Relaxed structures from a DFT study of these cases:
- (cyclopentadienyl)trimethoxohafnium adsorbed on a full inhibitor layer of acetylacetone (enol) (bound by Hacac → C5H7O2* + ½ H2; 2.7 per nm²) on bare W(110)
- the reaction HfCp(OMe)3 → C8H13HfO3* + H* (by C-H scission; HfCp(OMe)3 = (cyclopentadienyl)trimethoxohafnium) at a full inhibitor layer of acetylacetone (enol) (bound by Hacac → C5H7O2* + ½ H2; 2.7 per nm²) on bare W(110)
- the reaction [C5H7O2]* + HfCp(OMe)3 → OMe* + [C5H7O2]Hf(C5H5)(OMe)2* (HfCp(OMe)3 = (cyclopentadienyl)trimethoxohafnium) at a full inhibitor layer of acetylacetone (enol) (bound by Hacac → C5H7O2* + ½ H2; 2.7 per nm²) on bare W(110)
- the reaction HfCp(OMe)3 → Hf(C5H5)(OMe)2* + OMe* (HfCp(OMe)3 = (cyclopentadienyl)trimethoxohafnium) at a full inhibitor layer of acetylacetone (enol) (bound by Hacac → C5H7O2* + ½ H2; 2.7 per nm²) on bare W(110)
- (cyclopentadienyl)trimethoxohafnium adsorbed on a full inhibitor layer of acetylacetone (enol) (bound by Hacac → C5H7O2* + ½ H2; 2.7 per nm²), less one molecule per cell, on bare W(110)
- the reaction HfCp(OMe)3 → C8H13HfO3* + H* (by C-H scission; HfCp(OMe)3 = (cyclopentadienyl)trimethoxohafnium) at a full inhibitor layer of acetylacetone (enol) (bound by Hacac → C5H7O2* + ½ H2; 2.7 per nm²), less one molecule per cell, on bare W(110)

They can include metastable forms and reference structures, such as a clean host or a free molecule. Learned potentials proposed many of the starting structures, and made any amorphous part.

A slab (C28H42HfO11W84), relaxed in r2SCAN+rVV10 with the first 42 atoms held:
166
Lattice="12.9382 0 0 -5.9863 11.47 0 0 0 30" pbc="T T F"
W 3.862 0.273 6
W 11.586 0.819 6
W 6.373 1.365 6
W 1.159 1.912 6
W 8.883 2.458 6
W 3.669 3.004 6
W -1.545 3.55 6
W 6.179 4.096 6
W 0.965 4.643 6
W 8.69 5.189 6
W 3.476 5.735 6
W -1.738 6.281 6
W 5.986 6.827 6
W 0.772 7.374 6
W 8.497 7.92 6
W 3.283 8.466 6
W -1.931 9.012 6
W 5.793 9.558 6
W 0.579 10.104 6
W -4.635 10.651 6
W 3.09 11.197 6
W 0 0 8.235
W 7.724 0.546 8.235
W 2.51 1.092 8.235
W 10.235 1.639 8.235
W 5.021 2.185 8.235
W -0.193 2.731 8.235
W 7.531 3.277 8.235
W 2.317 3.823 8.235
W 10.042 4.37 8.235
W 4.828 4.916 8.235
W -0.386 5.462 8.235
W 7.338 6.008 8.235
W 2.124 6.554 8.235
W -3.09 7.101 8.235
W 4.635 7.647 8.235
W -0.579 8.193 8.235
W 7.145 8.739 8.235
W 1.931 9.285 8.235
W -3.283 9.832 8.235
W 4.441 10.378 8.235
W -0.772 10.924 8.235
W 11.596 0.833 10.438
W 8.669 5.183 10.435
W 0.755 7.384 10.448
W -1.92 9.021 10.445
W 3.102 11.174 10.449
W 3.837 0.288 10.467
W 6.37 1.341 10.503
W 1.152 1.911 10.488
W 8.861 2.457 10.461
W 3.648 3.004 10.481
W -1.541 3.543 10.484
W 6.168 4.067 10.465
W 0.951 4.65 10.463
W 3.48 5.715 10.506
W -1.74 6.296 10.484
W 5.99 6.844 10.481
W 8.504 7.929 10.473
W 3.27 8.443 10.462
W 5.787 9.556 10.462
W 0.573 10.085 10.514
W -4.646 10.64 10.49
W 4.427 10.268 12.548
W 10.216 1.578 12.611
W 7.554 3.253 12.645
W -0.371 5.458 12.6
W 7.382 5.978 12.569
W 2.107 6.548 12.64
W -3.115 7.122 12.588
W -3.257 9.793 12.629
W 7.87 0.488 12.673
W 2.506 1.016 12.654
W 5.006 2.13 12.739
W -0.148 2.798 12.72
W 2.273 3.767 12.737
W 9.986 4.343 12.668
W 4.94 4.931 12.674
W 4.682 7.62 12.686
W 1.887 9.254 12.675
W -0.804 10.888 12.677
W 6.93 11.429 12.729
W -0.623 8.15 12.831
W 7.161 8.732 12.835
O 12.009 1.46 14.111
O 7.656 1.898 14.24
O 4.222 3.695 14.151
O -0.699 4.217 14.292
O 4.659 6.311 14.306
O 1.459 10.708 14.298
O -3.421 11.115 14.325
C 2.458 5.288 14.548
C 5.51 0.778 14.574
C 6.312 2.02 14.613
C 10.708 1.57 14.692
C -2.079 4.218 14.683
C 3.308 6.5 14.657
O -0.895 7.839 14.713
C 7.252 10.237 14.73
C 0.083 10.85 14.679
C -4.749 11.348 14.69
C 10.224 2.923 14.75
C 2.953 3.904 14.774
C 7.566 8.79 15.005
H 1.547 5.388 15.129
H 4.631 0.831 15.218
H 9.261 2.963 15.244
H 6.336 10.535 15.231
H 1.32 1.914 15.356
H 0.985 7.502 15.412
H 5.467 8.446 15.359
H 4.443 11.011 15.37
H -2.259 6.2 15.527
H 6.535 3.91 15.63
H -0.137 6.143 15.619
C -0.039 7.231 15.648
C 10.325 0.57 15.735
O -4.16 8.557 15.68
C 1.136 0.923 15.763
C -2.43 5.16 15.797
H 6.491 7.072 15.768
C 6.427 8.16 15.782
H 3.272 8.354 15.826
C 6.257 2.875 15.853
H 9.267 0.707 15.962
H 9.446 5.053 16.026
C 3.251 7.27 15.968
C -0.188 10.248 16.031
H -1.214 9.882 16.103
H 0.156 0.934 16.233
C 2.912 3.453 16.201
H 0.491 9.422 16.207
H 3.242 2.422 16.32
H 5.281 2.872 16.321
H 1.887 0.707 16.527
H 6.984 2.468 16.568
H 1.897 3.536 16.59
H 2.371 7.014 16.554
H 4.128 6.986 16.557
H -0.307 7.572 16.647
H 10.9 0.682 16.664
H -1.862 4.929 16.707
H 3.559 4.102 16.805
H 6.432 8.506 16.83
H -0.013 10.996 16.815
Hf -3.927 8.087 17.593
H 7.236 10.684 17.637
H 6.103 5.787 17.668
O 8.034 6.456 17.883
O -2.115 7.451 17.862
H -3.068 11.08 18.043
H 7.232 4.657 18.439
C 6.957 5.714 18.355
H -0.486 6.331 18.41
C -5.088 10.177 18.364
C -3.701 10.384 18.575
C -1.432 6.704 18.823
H -2.021 5.838 19.148
C 7.426 9.16 19.248
H 6.634 6.065 19.344
H 6.426 8.757 19.319
C -3.283 9.512 19.607
H -1.196 7.31 19.707
C -4.394 8.749 20.015
H -2.274 9.416 19.976
H 8.548 7.967 20.761

A slab (C28H42HfO11W84), relaxed in r2SCAN+rVV10 with the first 42 atoms held:
166
Lattice="12.9382 0 0 -5.9863 11.47 0 0 0 30" pbc="T T F"
W 3.862 0.273 6
W 11.586 0.819 6
W 6.373 1.365 6
W 1.159 1.912 6
W 8.883 2.458 6
W 3.669 3.004 6
W -1.545 3.55 6
W 6.179 4.096 6
W 0.965 4.643 6
W 8.69 5.189 6
W 3.476 5.735 6
W -1.738 6.281 6
W 5.986 6.827 6
W 0.772 7.374 6
W 8.497 7.92 6
W 3.283 8.466 6
W -1.931 9.012 6
W 5.793 9.558 6
W 0.579 10.104 6
W -4.635 10.651 6
W 3.09 11.197 6
W 0 0 8.235
W 7.724 0.546 8.235
W 2.51 1.092 8.235
W 10.235 1.639 8.235
W 5.021 2.185 8.235
W -0.193 2.731 8.235
W 7.531 3.277 8.235
W 2.317 3.823 8.235
W 10.042 4.37 8.235
W 4.828 4.916 8.235
W -0.386 5.462 8.235
W 7.338 6.008 8.235
W 2.124 6.554 8.235
W -3.09 7.101 8.235
W 4.635 7.647 8.235
W -0.579 8.193 8.235
W 7.145 8.739 8.235
W 1.931 9.285 8.235
W -3.283 9.832 8.235
W 4.441 10.378 8.235
W -0.772 10.924 8.235
W 11.602 0.831 10.438
W 8.666 5.191 10.443
W 0.747 7.368 10.441
W 3.107 11.177 10.446
W 3.842 0.286 10.469
W 6.363 1.348 10.507
W 1.154 1.907 10.494
W 8.854 2.456 10.454
W 3.646 3.006 10.488
W -1.537 3.544 10.502
W 6.157 4.075 10.475
W 0.951 4.635 10.453
W 3.475 5.711 10.51
W -1.759 6.266 10.5
W 5.992 6.843 10.482
W 8.503 7.921 10.477
W 3.272 8.442 10.459
W -1.917 9.005 10.453
W 5.795 9.559 10.461
W 0.594 10.119 10.478
W -4.64 10.631 10.494
W 4.431 10.265 12.545
W 10.207 1.564 12.609
W 7.531 3.255 12.643
W 7.397 5.977 12.579
W 2.082 6.559 12.624
W -0.57 8.222 12.569
W -3.243 9.781 12.637
W 7.853 0.494 12.669
W 2.511 1.015 12.651
W -0.17 2.805 12.74
W 2.241 3.767 12.746
W 9.943 4.291 12.68
W 4.908 4.959 12.702
W -0.382 5.428 12.706
W -3.092 7.084 12.663
W 4.702 7.637 12.658
W 1.889 9.262 12.668
W -0.8 10.89 12.686
W 6.933 11.413 12.73
W 4.989 2.132 12.761
W 7.17 8.717 12.84
O -1.252 6.9 14.03
O 12.021 1.431 14.114
O 7.604 1.903 14.238
O 4.135 3.736 14.15
O 4.507 6.38 14.311
O 1.489 10.716 14.311
O -3.435 11.079 14.321
O -0.715 4.171 14.382
C 5.497 0.736 14.602
C 6.256 2.008 14.627
C 2.342 5.314 14.587
C 3.136 6.558 14.621
C 10.709 1.514 14.674
C 10.187 2.861 14.671
C -2.122 4.177 14.701
C 7.233 10.214 14.726
C 0.12 10.831 14.705
C -4.76 11.317 14.695
C 2.868 3.943 14.795
C 7.536 8.765 15.023
H 0.275 7.74 15.094
H 4.615 0.763 15.242
H 9.219 2.868 15.154
H 1.422 5.394 15.162
H 6.315 10.52 15.219
C -0.667 7.228 15.3
H 5.427 8.403 15.348
H 1.344 1.876 15.37
H 4.462 10.979 15.436
H 6.488 3.888 15.648
H 3.246 8.482 15.61
O -4.21 8.561 15.747
C 10.336 0.55 15.755
C 1.144 0.886 15.773
H -2.596 6.039 15.755
H 6.456 7.037 15.76
C 2.978 7.445 15.831
H -1.355 7.859 15.848
C 6.386 8.125 15.778
C 6.204 2.854 15.871
C -2.535 4.969 15.92
H -0.469 6.31 15.853
H 9.276 0.69 15.972
C -0.096 10.241 16.076
H 0.165 0.913 16.244
C 2.849 3.472 16.216
H 9.402 4.654 16.214
H 1.95 7.427 16.19
H 0.465 9.32 16.202
H 3.195 2.445 16.317
H 5.223 2.857 16.331
H -1.155 10.05 16.26
H 1.894 0.652 16.535
H 6.925 2.446 16.591
H 1.835 3.533 16.615
H 3.625 7.082 16.641
H 10.907 0.708 16.68
H 3.492 4.122 16.823
H -1.863 4.777 16.768
H 6.377 8.465 16.828
H 0.267 10.95 16.832
H 6.219 5.608 17.632
H 7.121 10.691 17.642
Hf -4.011 8.131 17.675
O 8.088 6.416 17.913
O -2.126 7.765 17.87
H -0.117 7.377 17.964
C 7.053 5.595 18.347
H -3.249 11.125 18.319
H 7.401 4.56 18.44
C -5.265 10.167 18.406
C -0.926 7.803 18.572
H -0.643 8.832 18.827
C -3.911 10.394 18.759
H 6.192 8.691 19.175
C 7.186 9.113 19.213
H 6.671 5.917 19.325
H -0.99 7.219 19.497
C -3.575 9.489 19.794
C 8.232 8.694 20.068
H -2.608 9.397 20.263
H 8.181 7.886 20.782

A slab (C20H28O8W84), relaxed in r2SCAN+rVV10 with the first 42 atoms held:
140
Lattice="12.9382 0 0 -5.9863 11.47 0 0 0 25" pbc="T T F"
W 3.862 0.273 6
W 11.586 0.819 6
W 6.373 1.365 6
W 1.159 1.912 6
W 8.883 2.458 6
W 3.669 3.004 6
W -1.545 3.55 6
W 6.179 4.096 6
W 0.965 4.643 6
W 8.69 5.189 6
W 3.476 5.735 6
W -1.738 6.281 6
W 5.986 6.827 6
W 0.772 7.374 6
W 8.497 7.92 6
W 3.283 8.466 6
W -1.931 9.012 6
W 5.793 9.558 6
W 0.579 10.104 6
W -4.635 10.651 6
W 3.09 11.197 6
W 0 0 8.235
W 7.724 0.546 8.235
W 2.51 1.092 8.235
W 10.235 1.639 8.235
W 5.021 2.185 8.235
W -0.193 2.731 8.235
W 7.531 3.277 8.235
W 2.317 3.823 8.235
W 10.042 4.37 8.235
W 4.828 4.916 8.235
W -0.386 5.462 8.235
W 7.338 6.008 8.235
W 2.124 6.554 8.235
W -3.09 7.101 8.235
W 4.635 7.647 8.235
W -0.579 8.193 8.235
W 7.145 8.739 8.235
W 1.931 9.285 8.235
W -3.283 9.832 8.235
W 4.441 10.378 8.235
W -0.772 10.924 8.235
W 8.669 5.189 10.444
W 0.753 7.373 10.431
W -1.921 8.997 10.45
W 5.781 9.562 10.439
W 3.84 0.278 10.466
W 11.599 0.826 10.451
W 6.368 1.347 10.516
W 1.153 1.894 10.501
W 8.861 2.456 10.465
W 3.655 3.007 10.469
W -1.541 3.53 10.497
W 6.163 4.063 10.491
W 0.945 4.642 10.465
W 3.475 5.714 10.51
W -1.753 6.258 10.464
W 5.98 6.82 10.467
W 8.516 7.923 10.491
W 3.268 8.443 10.458
W 0.598 10.115 10.483
W -4.638 10.631 10.519
W 3.102 11.187 10.451
W 4.438 10.299 12.531
W 2.52 1.033 12.623
W 7.558 3.256 12.634
W -0.387 5.466 12.626
W 7.357 5.965 12.588
W 2.064 6.569 12.643
W -0.572 8.145 12.562
W -0.81 10.887 12.647
W 7.863 0.512 12.706
W 10.21 1.598 12.655
W -0.134 2.774 12.729
W 2.268 3.784 12.716
W 9.98 4.363 12.675
W 4.915 4.952 12.715
W -3.097 7.092 12.68
W 4.67 7.619 12.678
W 7.051 8.693 12.658
W 1.893 9.278 12.674
W -3.16 9.789 12.728
W 4.979 2.105 12.809
W 6.907 11.386 12.826
O 11.99 1.486 14.144
O 7.505 1.902 14.248
O 4.124 3.725 14.154
O -0.62 4.194 14.287
O 4.54 6.385 14.341
O -3.541 8.428 14.315
O 1.491 10.646 14.316
O -3.596 11.173 14.276
C 2.361 5.313 14.615
C 3.158 6.554 14.628
C 8.015 8.435 14.649
C 5.51 0.57 14.747
C 10.691 1.63 14.73
C 6.153 1.895 14.696
C 10.231 3.005 14.741
C -1.991 4.273 14.688
C 0.108 10.703 14.653
C -4.942 11.094 14.748
C 2.843 3.93 14.767
C 7.413 9.751 14.79
H 9.272 3.084 15.246
H 1.423 5.418 15.158
H 4.59 0.563 15.328
H 7.919 6.382 15.281
H -0.024 8.678 15.357
H 6.5 9.714 15.376
H 4.632 11.119 15.519
H -1.793 6.214 15.585
C 7.638 7.377 15.649
H 3.413 8.459 15.592
H 6.287 3.792 15.705
C -0.289 9.689 15.69
C 10.329 0.665 15.809
H 0.887 1.509 15.771
C -2.149 5.215 15.849
H 6.561 7.377 15.816
C 2.972 7.479 15.8
H 9.245 0.669 15.93
C 6.075 2.744 15.937
H -1.367 9.715 15.855
C 0.863 0.446 15.991
H 2.947 2.21 16.04
H 1.911 7.623 16.009
C 2.676 3.264 16.088
H 9.74 5.29 16.135
H 5.1 2.684 16.408
H 1.632 3.34 16.395
H -0.088 0.219 16.465
H 8.156 7.542 16.604
H 0.228 9.885 16.64
H 1.663 0.207 16.703
H 6.824 2.383 16.653
H -1.579 4.852 16.714
H 3.452 7.059 16.693
H 10.793 0.913 16.771
H 3.287 3.76 16.852

A slab (C23H35HfO9W84), relaxed in r2SCAN+rVV10 with the first 42 atoms held:
152
Lattice="12.9382 0 0 -5.9863 11.47 0 0 0 25" pbc="T T F"
W 3.862 0.273 6
W 11.586 0.819 6
W 6.373 1.365 6
W 1.159 1.912 6
W 8.883 2.458 6
W 3.669 3.004 6
W -1.545 3.55 6
W 6.179 4.096 6
W 0.965 4.643 6
W 8.69 5.189 6
W 3.476 5.735 6
W -1.738 6.281 6
W 5.986 6.827 6
W 0.772 7.374 6
W 8.497 7.92 6
W 3.283 8.466 6
W -1.931 9.012 6
W 5.793 9.558 6
W 0.579 10.104 6
W -4.635 10.651 6
W 3.09 11.197 6
W 0 0 8.235
W 7.724 0.546 8.235
W 2.51 1.092 8.235
W 10.235 1.639 8.235
W 5.021 2.185 8.235
W -0.193 2.731 8.235
W 7.531 3.277 8.235
W 2.317 3.823 8.235
W 10.042 4.37 8.235
W 4.828 4.916 8.235
W -0.386 5.462 8.235
W 7.338 6.008 8.235
W 2.124 6.554 8.235
W -3.09 7.101 8.235
W 4.635 7.647 8.235
W -0.579 8.193 8.235
W 7.145 8.739 8.235
W 1.931 9.285 8.235
W -3.283 9.832 8.235
W 4.441 10.378 8.235
W -0.772 10.924 8.235
W 8.67 5.197 10.441
W 0.751 7.376 10.429
W -1.927 8.995 10.446
W 3.841 0.28 10.456
W 11.598 0.833 10.461
W 6.376 1.344 10.499
W 1.154 1.897 10.511
W 8.868 2.459 10.464
W 3.656 3.006 10.468
W -1.538 3.535 10.503
W 6.175 4.06 10.464
W 0.962 4.64 10.486
W 3.485 5.735 10.473
W -1.761 6.26 10.469
W 5.985 6.814 10.466
W 8.502 7.933 10.502
W 3.277 8.444 10.469
W 5.778 9.555 10.463
W 0.606 10.111 10.481
W -4.644 10.635 10.528
W 3.102 11.194 10.458
W 4.437 10.326 12.549
W 2.579 1.121 12.637
W 7.545 3.288 12.614
W 4.821 4.917 12.644
W -0.378 5.473 12.647
W 7.334 5.99 12.58
W 2.041 6.581 12.617
W -0.595 8.141 12.558
W -0.8 10.852 12.623
W 7.85 0.53 12.741
W 10.198 1.618 12.671
W -0.106 2.809 12.743
W 2.391 3.811 12.688
W 9.973 4.372 12.673
W -3.132 7.102 12.687
W 7.041 8.721 12.726
W 1.9 9.282 12.665
W -3.167 9.813 12.704
W 5.012 2.101 12.752
W 4.644 7.626 12.785
W 6.915 11.408 12.83
O 12.013 1.516 14.149
O 7.237 1.939 14.197
O -3.514 11.218 14.241
O -0.591 4.224 14.326
O -3.532 8.498 14.31
O 1.464 10.649 14.331
C 5.394 0.463 14.737
C 10.717 1.655 14.738
C 5.897 1.849 14.739
C 10.244 3.027 14.736
C -1.976 4.302 14.683
C 3.594 4.893 14.652
C 2.323 5.717 14.693
C 4.753 5.907 14.673
C 2.713 7.177 14.712
C 8.036 8.549 14.698
C 0.079 10.649 14.662
C -4.856 11.218 14.714
C 7.448 9.892 14.791
C 4.207 7.303 14.894
H 4.433 0.379 15.24
H 9.287 3.105 15.246
H 1.439 5.347 15.205
H 5.667 5.641 15.194
H 2.077 7.902 15.211
H 3.668 4.003 15.28
H -0.005 8.587 15.299
H 6.562 9.891 15.422
H 7.966 6.552 15.472
H 4.663 11.145 15.528
H -1.807 6.244 15.586
H 4.632 7.972 15.646
H 1.317 1.656 15.67
C -0.296 9.584 15.657
C 10.376 0.693 15.827
C -2.165 5.242 15.842
C 7.748 7.573 15.803
H -1.375 9.573 15.811
C 1.05 0.628 15.93
H 6.093 3.651 15.886
H 9.295 0.704 15.98
C 5.816 2.605 16.033
H 9.717 5.313 16.102
H 6.706 7.62 16.117
H 0.053 0.63 16.365
H 4.805 2.563 16.444
H 0.203 9.756 16.621
H 1.757 0.261 16.685
H -1.614 4.884 16.721
H 8.381 7.789 16.675
H 2.811 9.529 16.684
H 10.868 0.934 16.778
H 6.496 2.169 16.778
H 0.701 3.752 16.769
Hf 3.482 6.069 16.87
H 7.158 5.212 17.522
O 2.304 4.746 17.604
C 1.216 3.881 17.73
O 5.181 5.744 17.693
O 2.865 7.714 17.677
C 3.015 9.104 17.678
H 4.033 9.393 17.971
H 1.548 2.897 18.076
C 6.378 5.348 18.281
H 2.317 9.557 18.388
H 0.498 4.278 18.456
H 6.252 4.4 18.815
H 6.724 6.105 18.993

A slab (C23H35HfO9W84), relaxed in r2SCAN+rVV10 with the first 42 atoms held:
152
Lattice="12.9382 0 0 -5.9863 11.47 0 0 0 25" pbc="T T F"
W 3.862 0.273 6
W 11.586 0.819 6
W 6.373 1.365 6
W 1.159 1.912 6
W 8.883 2.458 6
W 3.669 3.004 6
W -1.545 3.55 6
W 6.179 4.096 6
W 0.965 4.643 6
W 8.69 5.189 6
W 3.476 5.735 6
W -1.738 6.281 6
W 5.986 6.827 6
W 0.772 7.374 6
W 8.497 7.92 6
W 3.283 8.466 6
W -1.931 9.012 6
W 5.793 9.558 6
W 0.579 10.104 6
W -4.635 10.651 6
W 3.09 11.197 6
W 0 0 8.235
W 7.724 0.546 8.235
W 2.51 1.092 8.235
W 10.235 1.639 8.235
W 5.021 2.185 8.235
W -0.193 2.731 8.235
W 7.531 3.277 8.235
W 2.317 3.823 8.235
W 10.042 4.37 8.235
W 4.828 4.916 8.235
W -0.386 5.462 8.235
W 7.338 6.008 8.235
W 2.124 6.554 8.235
W -3.09 7.101 8.235
W 4.635 7.647 8.235
W -0.579 8.193 8.235
W 7.145 8.739 8.235
W 1.931 9.285 8.235
W -3.283 9.832 8.235
W 4.441 10.378 8.235
W -0.772 10.924 8.235
W 8.67 5.197 10.441
W 0.751 7.377 10.429
W -1.927 8.995 10.446
W 3.841 0.28 10.456
W 11.598 0.833 10.46
W 6.376 1.344 10.499
W 1.154 1.897 10.511
W 8.868 2.459 10.464
W 3.656 3.006 10.468
W -1.538 3.535 10.503
W 6.175 4.06 10.464
W 0.962 4.641 10.486
W 3.486 5.735 10.473
W -1.761 6.261 10.469
W 5.985 6.814 10.466
W 8.502 7.933 10.502
W 3.277 8.444 10.469
W 5.778 9.555 10.463
W 0.606 10.111 10.481
W -4.644 10.635 10.528
W 3.102 11.194 10.458
W 4.437 10.327 12.549
W 2.579 1.121 12.637
W 7.545 3.288 12.615
W 4.82 4.918 12.644
W -0.378 5.473 12.647
W 7.334 5.989 12.58
W 2.041 6.581 12.618
W -0.595 8.141 12.558
W -0.8 10.852 12.623
W 7.85 0.532 12.742
W 10.198 1.619 12.671
W -0.106 2.809 12.742
W 2.391 3.812 12.687
W 9.973 4.372 12.672
W -3.132 7.102 12.687
W 7.041 8.721 12.727
W 1.899 9.282 12.665
W -3.167 9.814 12.704
W 5.011 2.101 12.752
W 4.645 7.626 12.785
W 6.915 11.408 12.83
O 12.012 1.517 14.148
O 7.24 1.94 14.199
O -3.515 11.219 14.24
O -0.587 4.225 14.327
O -3.533 8.499 14.311
O 1.463 10.649 14.331
C 5.394 0.467 14.736
C 10.717 1.659 14.739
C 5.898 1.852 14.739
C 10.246 3.031 14.735
C -1.972 4.305 14.682
C 3.593 4.896 14.651
C 2.322 5.719 14.694
C 4.752 5.911 14.672
C 2.71 7.18 14.713
C 8.035 8.55 14.698
C 0.078 10.651 14.662
C -4.857 11.218 14.713
C 7.447 9.892 14.79
C 4.204 7.307 14.894
H 4.433 0.383 15.239
H 9.29 3.111 15.247
H 1.439 5.347 15.205
H 5.666 5.646 15.192
H 2.074 7.904 15.212
H 3.669 4.006 15.28
H -0.005 8.592 15.306
H 6.561 9.891 15.421
H 7.967 6.554 15.477
H 4.667 11.151 15.535
H -1.803 6.248 15.583
H 4.63 7.976 15.645
H 1.317 1.655 15.671
C -0.296 9.59 15.661
C 10.377 0.7 15.83
C -2.16 5.247 15.84
C 7.748 7.576 15.805
H -1.376 9.578 15.815
C 1.049 0.628 15.93
H 6.097 3.653 15.887
H 9.295 0.709 15.981
C 5.816 2.608 16.033
H 9.722 5.318 16.101
H 6.705 7.622 16.119
H 0.052 0.631 16.365
H 4.803 2.569 16.44
H 0.202 9.766 16.624
H 1.755 0.26 16.685
H -1.608 4.89 16.719
H 8.38 7.794 16.677
H 2.813 9.531 16.69
H 10.867 0.945 16.781
H 6.492 2.17 16.78
H 0.71 3.747 16.767
Hf 3.483 6.071 16.87
H 7.16 5.211 17.527
O 2.31 4.743 17.604
C 1.224 3.876 17.728
O 5.184 5.752 17.691
O 2.861 7.713 17.679
C 3.011 9.103 17.684
H 4.027 9.391 17.985
H 1.559 2.891 18.072
C 6.378 5.354 18.284
H 2.308 9.555 18.391
H 0.505 4.27 18.455
H 6.247 4.409 18.822
H 6.726 6.113 18.993

A slab (C23H35HfO9W84), relaxed in r2SCAN+rVV10 with the first 42 atoms held:
152
Lattice="12.9382 0 0 -5.9863 11.47 0 0 0 25" pbc="T T F"
W 3.862 0.273 6
W 11.586 0.819 6
W 6.373 1.365 6
W 1.159 1.912 6
W 8.883 2.458 6
W 3.669 3.004 6
W -1.545 3.55 6
W 6.179 4.096 6
W 0.965 4.643 6
W 8.69 5.189 6
W 3.476 5.735 6
W -1.738 6.281 6
W 5.986 6.827 6
W 0.772 7.374 6
W 8.497 7.92 6
W 3.283 8.466 6
W -1.931 9.012 6
W 5.793 9.558 6
W 0.579 10.104 6
W -4.635 10.651 6
W 3.09 11.197 6
W 0 0 8.235
W 7.724 0.546 8.235
W 2.51 1.092 8.235
W 10.235 1.639 8.235
W 5.021 2.185 8.235
W -0.193 2.731 8.235
W 7.531 3.277 8.235
W 2.317 3.823 8.235
W 10.042 4.37 8.235
W 4.828 4.916 8.235
W -0.386 5.462 8.235
W 7.338 6.008 8.235
W 2.124 6.554 8.235
W -3.09 7.101 8.235
W 4.635 7.647 8.235
W -0.579 8.193 8.235
W 7.145 8.739 8.235
W 1.931 9.285 8.235
W -3.283 9.832 8.235
W 4.441 10.378 8.235
W -0.772 10.924 8.235
W 3.64 2.996 10.444
W 8.667 5.19 10.441
W 0.765 7.378 10.44
W 3.848 0.272 10.465
W 11.592 0.824 10.464
W 6.378 1.357 10.494
W 1.148 1.887 10.504
W 8.864 2.472 10.465
W -1.533 3.539 10.529
W 6.161 4.093 10.461
W 0.959 4.629 10.481
W 3.492 5.721 10.457
W -1.75 6.258 10.491
W 5.989 6.82 10.455
W 8.507 7.924 10.485
W 3.283 8.458 10.453
W -1.92 9 10.474
W 5.778 9.556 10.456
W 0.598 10.11 10.497
W -4.639 10.632 10.507
W 3.088 11.194 10.463
W 2.086 6.577 12.535
W 4.412 10.312 12.536
W 2.547 1.085 12.641
W 5.019 2.183 12.631
W 4.846 4.956 12.628
W 7.29 5.972 12.616
W -0.539 8.105 12.617
W 7.079 8.72 12.649
W 7.82 0.565 12.712
W 10.197 1.587 12.684
W 7.51 3.283 12.661
W 2.354 3.758 12.702
W 9.977 4.365 12.66
W -3.182 7.082 12.673
W 1.866 9.26 12.741
W -3.201 9.827 12.707
W -0.801 10.92 12.696
W -0.112 2.773 12.765
W -0.298 5.423 12.775
W 4.616 7.6 12.756
W 6.949 11.383 12.834
H -1.43 9.45 13.647
H -1.542 6.9 13.652
O 12.004 1.483 14.164
O 7.506 2.003 14.302
O -3.495 8.445 14.322
O 1.173 10.796 14.277
O -3.502 11.224 14.314
O -0.619 4.092 14.376
C 0.766 6.506 14.375
C 1.289 7.899 14.368
C 6.131 2.184 14.612
C 10.178 3.014 14.613
C 8.072 8.475 14.643
C 5.37 0.93 14.668
C 10.696 1.648 14.744
C -2.002 4.264 14.666
H 5.033 9.97 14.726
C -4.858 11.143 14.74
O 2.89 4.258 14.766
O 4.466 8.001 14.837
C 7.484 9.796 14.774
C -0.128 11.037 14.778
H 9.229 3.072 15.136
H 3.314 9.732 15.065
H 4.433 1.024 15.207
Hf 3.184 6.32 15.215
H 7.944 6.433 15.308
C 4.308 9.324 15.262
H 6.632 9.764 15.438
H 2.938 2.351 15.553
H 6.523 4.058 15.563
C 0.806 6.05 15.75
H -1.886 6.151 15.737
C 7.675 7.436 15.66
H -0.576 9.146 15.725
H 0.834 1.523 15.824
C 6.012 3.116 15.786
C 2.572 3.349 15.807
H 6.598 7.457 15.829
C 1.632 8.17 15.761
H 1.488 3.295 15.923
C -2.255 5.132 15.87
C -0.623 10.213 15.925
C 0.934 0.46 16.013
C 10.451 0.953 16.042
H 4.976 3.353 16.005
H 9.608 5.182 16.047
H 0.452 5.091 16.081
H 1.963 9.119 16.144
H -1.668 10.476 16.098
H 4.913 11.436 16.056
H 9.374 0.855 16.19
H 4.515 9.408 16.337
H 0.045 0.133 16.548
C 1.247 7.092 16.574
H 8.203 7.611 16.608
H 1.799 0.291 16.665
H 6.471 2.665 16.677
H 3.017 3.686 16.75
H -1.784 4.705 16.766
O 4.215 5.879 16.782
H -0.053 10.427 16.838
H 10.868 1.524 16.881
H 6.111 5.662 17.539
H 1.352 7.05 17.651
C 5.063 5.64 17.858
H 4.865 4.656 18.3
H 4.925 6.398 18.637
